Relaxed crystal structures

Cu2ZrCl6 (Cm), relaxed in r2SCAN+rVV10:
{"group": "Cm", "cell": {"a": 6.378, "b": 10.831, "c": 5.981, "beta": 85.88}, "sites": [["Zr", "2a", 0, 0, 0], ["Cl", "2a", 0.3421, 0, 0.2226], ["Cl", "2a", 0.7141, 0, 0.7705], ["Cl", "4b", 0.829, 0.1625, 0.2587], ["Cl", "4b", 0.186, 0.1659, 0.7763], ["Cu", "4b", 0.1254, 0.1304, 0.4207]]}

Cu2ZrBr6 (Cm), relaxed in r2SCAN+rVV10:
{"group": "Cm", "cell": {"a": 6.768, "b": 11.626, "c": 6.255, "beta": 86.88}, "sites": [["Zr", "2a", 0, 0, 0], ["Br", "2a", 0.3464, 0, 0.2239], ["Br", "2a", 0.7117, 0, 0.7609], ["Br", "4b", 0.8256, 0.1628, 0.2488], ["Br", "4b", 0.1856, 0.1647, 0.7708], ["Cu", "4b", 0.1105, 0.1149, 0.4195]]}

Hg3ZrTe2Br6 (P21/c), relaxed in r2SCAN+rVV10:
{"group": "P2_1/c", "cell": {"a": 6.973, "b": 7.876, "c": 13.923, "beta": 92.83}, "sites": [["Hg", "2a", 0, 0, 0], ["Hg", "4e", -0.0045, 0.1925, 0.2669], ["Zr", "2d", 0.5, 0, 0.5], ["Te", "4e", 0.1986, 0.5366, 0.6705], ["Br", "4e", 0.1801, 0.6505, 0.9397], ["Br", "4e", 0.3482, 0.0594, 0.6663], ["Br", "4e", 0.3613, 0.2123, 0.9299]]}

Hg3ZrTe2Br6 (R-3m), no spin, relaxed in r2SCAN+rVV10:
{"group": "R-3m", "cell": {"a": 7.806, "c": 22.994}, "sites": [["Hg", "9d", 0.5, 0, 0.5], ["Zr", "3a", 0, 0, 0], ["Te", "6c", 0, 0, 0.231], ["Br", "18h", 0.1622, 0.8378, 0.064]]}

Hg3ZrTe2Br6 (R-3m), relaxed in r2SCAN+rVV10:
{"group": "R-3m", "cell": {"a": 7.806, "c": 22.994}, "sites": [["Hg", "9d", 0.5, 0, 0.5], ["Zr", "3a", 0, 0, 0], ["Te", "6c", 0, 0, 0.231], ["Br", "18h", 0.1622, 0.8378, 0.064]]}

Hg3ZrTe2Br6 (P63mc), no spin, relaxed in r2SCAN+rVV10:
{"group": "P6_3mc", "cell": {"a": 7.898, "c": 14.972}, "sites": [["Hg", "6c", 0.832, 0.168, 0], ["Te", "2a", 0, 0, 0.9054], ["Te", "2b", "2/3", "1/3", 0.0982], ["Zr", "2b", "1/3", "2/3", 0.2465], ["Br", "6c", 0.1744, 0.8256, 0.1485], ["Br", "6c", 0.494, 0.506, 0.3452]]}

Hg3ZrTe2Br6 (C2/m), no spin, relaxed in r2SCAN+rVV10:
{"group": "C2/m", "cell": {"a": 14.215, "b": 7.827, "c": 6.973, "beta": 89.72}, "sites": [["Hg", "2b", 0, 0.5, 0], ["Hg", "4e", 0.25, 0.25, 0], ["Zr", "2c", 0, 0, 0.5], ["Te", "4i", 0.3379, 0, 0.8019], ["Br", "4i", 0.1001, 0, 0.1834], ["Br", "8j", 0.8942, 0.2433, 0.3531]]}

Hg3ZrTe2Br6 (C2/c), relaxed in r2SCAN+rVV10:
{"group": "C2/c", "cell": {"a": 19.89, "b": 7.75, "c": 13.932, "beta": 134.38}, "sites": [["Hg", "4c", 0.25, 0.25, 0], ["Hg", "8f", 0.2352, 0.0558, 0.2482], ["Zr", "4e", 0, 0.2037, 0.25], ["Te", "8f", 0.1518, 0.3102, 0.0637], ["Br", "8f", 0.0646, 0.0441, 0.6992], ["Br", "8f", 0.0722, 0.4439, 0.2144], ["Br", "8f", 0.1601, 0.1872, 0.5038]]}

Hg3ZrSe2Br6 (C2/c), relaxed in r2SCAN+rVV10:
{"group": "C2/c", "cell": {"a": 19.506, "b": 7.564, "c": 13.473, "beta": 133.76}, "sites": [["Hg", "4c", 0.25, 0.25, 0], ["Hg", "8f", 0.2357, 0.0446, 0.2468], ["Zr", "4e", 0, 0.2187, 0.25], ["Se", "8f", 0.1653, 0.2982, 0.0767], ["Br", "8f", 0.063, 0.0391, 0.695], ["Br", "8f", 0.0697, 0.4605, 0.2051], ["Br", "8f", 0.163, 0.2006, 0.5078]]}

Hg3ZrTe2Br6 (P21/c), relaxed in r2SCAN+rVV10:
{"group": "P2_1/c", "cell": {"a": 15.376, "b": 7.809, "c": 13.84, "beta": 108.15}, "sites": [["Zr", "2a", 0, 0, 0], ["Zr", "2d", 0.5, 0, 0.5], ["Hg", "4e", 0.2402, 0.0003, 0.5694], ["Hg", "4e", 0.2408, 0.2148, 0.8315], ["Hg", "4e", 0.237, 0.7892, 0.3101], ["Te", "4e", 0.335, 0.5294, 0.2691], ["Te", "4e", 0.1402, 0.4715, 0.8715], ["Br", "4e", 0.8395, 0.6329, 0.3986], ["Br", "4e", 0.9335, 0.0564, 0.1505], ["Br", "4e", 0.9382, 0.2039, 0.4172], ["Br", "4e", 0.4045, 0.4758, 0.8058], ["Br", "4e", 0.3926, 0.7443, 0.032], ["Br", "4e", 0.4008, 0.2568, 0.0466]]}

Hg3ZrTe2Br6 (P-3m1), relaxed in r2SCAN+rVV10:
{"group": "P-3m1", "cell": {"a": 8.007, "c": 7.227}, "sites": [["Hg", "3e", 0.5, 0, 0], ["Zr", "1b", 0, 0, 0.5], ["Te", "2d", "1/3", "2/3", 0.1936], ["Br", "6i", 0.1569, 0.8431, 0.704]]}
